Relaxed crystal structures

Rb2SrHfO4 (P2/c), relaxed in r2SCAN+rVV10:
{"group": "P2/c", "cell": {"a": 6.79, "b": 7.059, "c": 5.904, "beta": 107.68}, "sites": [["Hf", "2e", 0, 0.1225, 0.25], ["Sr", "2e", 0, 0.6246, 0.25], ["Rb", "2f", 0.5, 0.8821, 0.25], ["Rb", "2f", 0.5, 0.3738, 0.25], ["O", "4g", 0.1687, 0.1008, 0.9972], ["O", "4g", 0.1865, 0.6686, 0.9458]]}

RbSr2NF2 (P-3m1), relaxed in r2SCAN+rVV10:
{"group": "P-3m1", "cell": {"a": 3.778, "c": 9.441}, "sites": [["N", "1a", 0, 0, 0], ["Sr", "2d", "1/3", "2/3", 0.1442], ["F", "2d", "1/3", "2/3", 0.6793], ["Rb", "1b", 0, 0, 0.5]]}

RbSr2NCl2 (P-3m1), relaxed in r2SCAN+rVV10:
{"group": "P-3m1", "cell": {"a": 3.965, "c": 11.24}, "sites": [["N", "1a", 0, 0, 0], ["Sr", "2d", "1/3", "2/3", 0.1173], ["Cl", "2d", "1/3", "2/3", 0.6942], ["Rb", "1b", 0, 0, 0.5]]}

RbSrBO3 (P213), relaxed in r2SCAN:
{"group": "P2_13", "cell": {"a": 7.708}, "sites": [["Rb", "4a", 0.1208, 0.1208, 0.1208], ["Sr", "4a", 0.8452, 0.8452, 0.8452], ["B", "4a", 0.4405, 0.4405, 0.4405], ["O", "12b", 0.3022, 0.5553, 0.4584]]}

Rb3Sr2NbO6 (C2/m), relaxed in r2SCAN+rVV10:
{"group": "C2/m", "cell": {"a": 6.113, "b": 10.575, "c": 6.676, "beta": 107.68}, "sites": [["Nb", "2a", 0, 0, 0], ["Sr", "4g", 0, 0.3334, 0], ["Rb", "2d", 0, 0.5, 0.5], ["Rb", "4h", 0, 0.1678, 0.5], ["O", "4i", 0.7843, 0, 0.1807], ["O", "8j", 0.1977, 0.138, 0.1786]]}

Cs3Rb3Sr4Nb2O12 (C2/m), relaxed in r2SCAN+rVV10:
{"group": "C2/m", "cell": {"a": 6.16, "b": 10.659, "c": 13.656, "beta": 107.28}, "sites": [["Nb", "4i", 0.9949, 0, 0.2427], ["Sr", "8j", 0.9952, 0.3333, 0.2436], ["Rb", "2b", 0, 0.5, 0], ["Rb", "4g", 0, 0.1678, 0], ["Cs", "2d", 0, 0.5, 0.5], ["Cs", "4h", 0, 0.1671, 0.5], ["O", "4i", 0.7788, 0, 0.3312], ["O", "8j", 0.1894, 0.137, 0.3292], ["O", "4i", 0.2119, 0, 0.1552], ["O", "8j", 0.799, 0.1377, 0.1564]]}

Rb2SrTaO3N (Pc), relaxed in r2SCAN+rVV10:
{"group": "Pc", "cell": {"a": 6.793, "b": 7.118, "c": 5.92, "beta": 107.27}, "sites": [["Ta", "2a", 0.01, 0.1453, 0.245], ["Sr", "2a", 0, 0.6309, 0.2288], ["Rb", "2a", 0.506, 0.8924, 0.2245], ["Rb", "2a", 0.5032, 0.3811, 0.2071], ["O", "2a", 0.1469, 0.0873, 0.972], ["O", "2a", 0.8192, 0.8705, -0.0573], ["N", "2a", 0.1891, 0.6751, 0.913], ["O", "2a", 0.8201, 0.324, 0.0273]]}

Rb2SrTaO3N (Pc), relaxed in r2SCAN+rVV10:
{"group": "Pc", "cell": {"a": 6.851, "b": 6.961, "c": 5.954, "beta": 108.4}, "sites": [["Ta", "2a", 0.015, 0.1131, 0.25], ["Sr", "2a", 0.0031, 0.6236, 0.2681], ["Rb", "2a", 0.5065, 0.8758, 0.2904], ["Rb", "2a", 0.5078, 0.365, 0.2925], ["N", "2a", 0.1627, 0.0935, 0.0295], ["O", "2a", 0.8196, 0.9099, 0.0795], ["O", "2a", 0.1812, 0.6761, 0.9664], ["O", "2a", 0.8219, 0.3247, 0.0934]]}

Rb4Sr2ZrNbO7N (Pc), relaxed in r2SCAN+rVV10:
{"group": "Pc", "cell": {"a": 13.559, "b": 7.094, "c": 5.959, "beta": 107.46}, "sites": [["Nb", "2a", 0.005, 0.1493, 0.275], ["Sr", "2a", -0.0008, 0.6331, 0.2584], ["O", "2a", 0.0745, 0.089, 0.0038], ["O", "2a", 0.9078, 0.867, 0.9666], ["N", "2a", 0.0944, 0.6743, 0.9435], ["O", "2a", 0.9103, 0.3302, 0.0563], ["Rb", "2a", 0.249, 0.891, 0.2634], ["Rb", "2a", 0.2568, 0.3781, 0.2525], ["Rb", "2a", 0.7555, 0.8839, 0.2391], ["Rb", "2a", 0.749, 0.378, 0.2311], ["Zr", "2a", 0.5029, 0.1231, 0.244], ["Sr", "2a", 0.5024, 0.6258, 0.2435], ["O", "2a", 0.5875, 0.102, 0.9894], ["O", "2a", 0.4176, 0.8969, -0.0023], ["O", "2a", 0.5953, 0.6674, 0.9391], ["O", "2a", 0.4091, 0.3322, 0.0459]]}

Rb4Sr2ZrNbO7N (Pc), relaxed in r2SCAN+rVV10:
{"group": "Pc", "cell": {"a": 13.614, "b": 7.016, "c": 5.993, "beta": 108.07}, "sites": [["Nb", "2a", 0.006, 0.1166, 0.215], ["Sr", "2a", -0.0004, 0.6248, 0.2392], ["N", "2a", 0.0819, 0.0965, 1.0049], ["O", "2a", 0.9076, 0.9132, 0.0646], ["O", "2a", 0.088, 0.6763, 0.939], ["O", "2a", 0.9098, 0.3276, 0.0585], ["Rb", "2a", 0.2531, 0.8753, 0.2511], ["Rb", "2a", 0.2512, 0.3738, 0.261], ["Rb", "2a", 0.75, 0.882, 0.2742], ["Rb", "2a", 0.7535, 0.3662, 0.2685], ["Zr", "2a", 0.5009, 0.1243, 0.2626], ["Sr", "2a", 0.502, 0.625, 0.263], ["O", "2a", 0.5852, 0.1027, 1.0121], ["O", "2a", 0.4156, 0.8969, 0.0131], ["O", "2a", 0.5951, 0.6657, 0.9598], ["O", "2a", 0.4076, 0.3351, 0.0656]]}

Rb4Sr2ZrNbO7N (P1), relaxed in r2SCAN+rVV10:
{"group": "P1", "cell": {"a": 6.43, "b": 6.321, "c": 8.134, "alpha": 93.56, "beta": 89.3, "gamma": 88.42}, "sites": [["Nb", "1a", 0, 0, 0], ["Zr", "1a", 0.5352, 0.5075, 0.5351], ["Sr", "1a", 0.0712, 0.4765, 0.2614], ["Sr", "1a", 0.46, 0.0384, 0.809], ["Rb", "1a", 0.5511, 0.0354, 0.2852], ["Rb", "1a", 0.0062, 0.4692, 0.7645], ["Rb", "1a", 0.5517, 0.5511, 0.0459], ["Rb", "1a", 0.0472, -0.0193, 0.4835], ["N", "1a", 0.2134, 0.1694, 0.0788], ["O", "1a", 0.9239, 0.7863, 0.1447], ["O", "1a", 0.1145, 0.8824, 0.8015], ["O", "1a", 0.7621, 0.1763, 0.967], ["O", "1a", 0.6032, 0.6923, 0.728], ["O", "1a", 0.367, 0.2648, 0.5919], ["O", "1a", 0.8, 0.3823, 0.4404], ["O", "1a", 0.3706, 0.6545, 0.3705]]}

Rb4Sr2ZrNbO7N (P1), relaxed in r2SCAN+rVV10:
{"group": "P1", "cell": {"a": 6.809, "b": 7.033, "c": 5.94, "alpha": 90, "beta": 107.74, "gamma": 90.52}, "sites": [["Nb", "1a", 0.012, 0.1166, 0.22], ["Zr", "1a", -0.0215, 0.8753, 0.7335], ["Sr", "1a", -0.0059, 0.6187, 0.2368], ["Sr", "1a", -0.0147, 0.3686, 0.7315], ["Rb", "1a", 0.4995, 0.8709, 0.2359], ["Rb", "1a", 0.4898, 0.1102, 0.7425], ["Rb", "1a", 0.4999, 0.3627, 0.248], ["Rb", "1a", 0.4827, 0.6194, 0.7368], ["N", "1a", 0.163, 0.1023, 0.0089], ["O", "1a", 0.1496, 0.9018, 0.4719], ["O", "1a", 0.8207, 0.8926, 0.0017], ["O", "1a", 0.8101, 0.09, 0.5157], ["O", "1a", 0.1734, 0.661, 0.9305], ["O", "1a", 0.7985, 0.6567, 0.5406], ["O", "1a", 0.1737, 0.3199, 0.4349], ["O", "1a", 0.8136, 0.3149, 0.0526]]}

Rb4Sr2ZrNbO7N (Pc), relaxed in r2SCAN+rVV10:
{"group": "Pc", "cell": {"a": 12.965, "b": 7.037, "c": 5.968, "beta": 97.04}, "sites": [["Rb", "2a", 0, 0.1176, 0], ["Rb", "2a", 0.0031, 0.3743, 0.4828], ["Rb", "2a", 0.5006, 0.379, 0.0117], ["Rb", "2a", 0.5032, 0.1268, 0.4917], ["Sr", "2a", 0.2492, 0.3755, 0.2699], ["Sr", "2a", 0.7514, 0.1246, 0.2447], ["Zr", "2a", 0.7519, 0.377, 0.7452], ["Nb", "2a", 0.2564, 0.116, 0.7992], ["O", "2a", 0.1578, 0.0869, 0.3582], ["O", "2a", 0.1591, 0.3259, 0.8615], ["O", "2a", 0.3395, 0.3234, 0.6564], ["O", "2a", 0.6576, 0.1677, 0.8538], ["O", "2a", 0.6658, 0.3991, 0.4106], ["O", "2a", 0.8381, 0.3993, 0.0802], ["O", "2a", 0.8447, 0.1675, 0.6359], ["N", "2a", 0.3324, 0.0953, 0.0853]]}
